Relaxed structures from a DFT study of S on O's site in MgO (Fm-3m)

They can include metastable forms and reference structures, such as a clean host or a free molecule. Learned potentials proposed many of the starting structures, and made any amorphous part.

A periodic cell (Mg80O79S), relaxed in HSE06:
160
Lattice="4.2038 8.4076 -8.4076 8.4076 8.4076 4.2038 8.4076 -8.4076 4.2038" pbc="T T T"
Mg 4.205 6.307 -6.309
O 6.305 6.262 -6.263
O 8.451 8.408 -6.261
Mg 6.304 8.408 -6.128
O 8.405 2.105 -4.206
Mg 10.489 2.127 -4.207
O 12.568 2.146 -4.206
Mg 4.204 4.204 -4.204
O 6.306 4.192 -4.192
Mg 8.405 4.207 -4.203
O 10.497 4.216 -4.205
Mg 12.588 4.226 -4.205
O 4.201 6.305 -4.197
Mg 6.303 6.281 -4.183
O 8.407 6.306 -4.196
Mg 10.506 6.307 -4.203
O 12.61 6.311 -4.203
O 6.302 8.408 -4.159
Mg 8.429 8.408 -4.183
O 10.521 8.408 -4.189
Mg 12.615 8.408 -4.198
O 8.407 10.51 -4.196
Mg 10.506 10.508 -4.203
O 12.61 10.504 -4.203
O 10.497 12.599 -4.205
Mg 12.587 12.59 -4.205
O 12.568 14.669 -4.206
O 8.408 0 -2.103
Mg 10.488 0 -2.082
O 12.567 0 -2.06
O 2.103 2.146 -2.147
Mg 4.204 2.101 -2.1
O 6.315 2.102 -2.101
Mg 8.408 2.105 -2.103
O 10.501 2.102 -2.104
Mg 12.613 2.101 -2.105
O 14.713 2.146 -2.059
O 4.206 4.212 -2.104
Mg 6.308 4.2 -2.1
O 8.408 4.204 -2.103
Mg 10.509 4.201 -2.105
O 12.61 4.212 -2.102
Mg 14.714 4.225 -2.078
O 6.305 6.303 -2.099
Mg 8.408 6.303 -2.103
O 10.511 6.303 -2.106
Mg 12.613 6.307 -2.103
O 14.716 6.311 -2.101
O 8.408 8.408 -2.103
Mg 10.516 8.408 -2.107
O 12.62 8.408 -2.105
Mg 14.72 8.408 -2.106
Mg 8.408 10.513 -2.102
O 10.511 10.513 -2.106
Mg 12.613 10.509 -2.103
O 14.715 10.504 -2.101
Mg 10.509 12.615 -2.105
O 12.61 12.603 -2.102
Mg 14.713 12.59 -2.079
Mg 6.327 -2.126 0.002
O 8.411 -2.105 0
Mg 10.508 -2.101 -0.005
S 2.103 0 -0.001
Mg 4.383 0 0.001
O 6.351 0 0.003
Mg 8.413 0 0.005
O 10.495 0 0.011
Mg 12.584 0 0.019
O 4.248 2.146 0
Mg 6.328 2.126 0.002
O 8.411 2.105 0
Mg 10.508 2.101 -0.005
O 12.608 2.103 0.006
Mg 14.711 2.126 0.02
Mg 2.102 2.281 0
Mg 4.229 4.225 0
O 6.319 4.216 0
Mg 8.411 4.207 -0.002
O 10.51 4.191 -0.014
Mg 12.612 4.204 -0.001
O 14.713 4.216 0.012
Mg 16.813 4.2 0.001
Mg 6.311 6.307 -0.002
O 8.409 6.305 -0.01
Mg 10.512 6.282 -0.022
O 12.616 6.305 -0.008
Mg 14.715 6.307 0.003
O 16.812 6.303 -0.002
Mg 18.896 6.281 -0.003
Mg 8.388 8.408 -0.022
O 10.514 8.408 -0.046
Mg 12.64 8.408 -0.02
O 14.729 8.408 -0.012
Mg 16.811 8.408 -0.007
O 18.872 8.407 -0.005
Mg 20.841 8.408 -0.002
Mg 10.513 10.534 -0.022
O 12.616 10.511 -0.008
Mg 14.716 10.509 0.003
Mg 10.512 8.408 1.923
Mg 6.306 -4.204 2.101
O 8.407 -4.196 2.099
Mg 10.51 -4.182 2.077
Mg 4.202 -2.101 2.1
O 6.314 -2.103 2.105
Mg 8.409 -2.101 2.102
O 10.508 -2.096 2.099
Mg 12.611 -2.101 2.102
Mg 6.326 0 2.129
O 8.41 0 2.109
Mg 10.504 0 2.104
O 12.604 0 2.103
Mg 14.708 0 2.106
Mg 4.202 2.101 2.1
O 6.313 2.103 2.105
Mg 8.409 2.101 2.102
O 10.508 2.096 2.099
Mg 12.611 2.101 2.102
O 14.713 2.105 2.104
Mg 6.306 4.204 2.101
O 8.407 4.196 2.099
Mg 10.51 4.182 2.077
O 12.614 4.196 2.1
Mg 14.715 4.207 2.104
O 16.816 4.204 2.101
O 6.299 6.305 2.097
Mg 8.411 6.307 2.102
O 10.511 6.262 2.057
Mg 12.611 6.307 2.104
O 14.723 6.306 2.102
Mg 16.816 6.303 2.101
O 18.909 6.305 2.1
O 8.365 8.408 2.056
O 12.657 8.408 2.058
Mg 14.735 8.408 2.081
O 10.51 -4.157 4.203
Mg 10.51 -2.092 4.203
O 12.614 -2.096 4.201
O 10.51 0 4.203
Mg 12.609 0 4.197
O 14.702 0 4.188
Mg 10.51 2.092 4.203
O 12.614 2.097 4.201
Mg 14.718 2.101 4.201
O 16.817 2.102 4.194
O 10.51 4.157 4.203
Mg 12.636 4.182 4.203
O 14.727 4.192 4.203
Mg 16.819 4.2 4.202
O 18.918 4.216 4.19
Mg 10.51 6.127 4.203
O 12.656 6.262 4.204
O 12.613 -4.196 6.307
Mg 12.611 -2.101 6.304
O 12.61 0 6.297
Mg 14.694 0 6.277
Mg 12.611 2.101 6.304
O 14.707 2.103 6.301
Mg 16.818 2.101 6.306
O 12.613 4.196 6.307
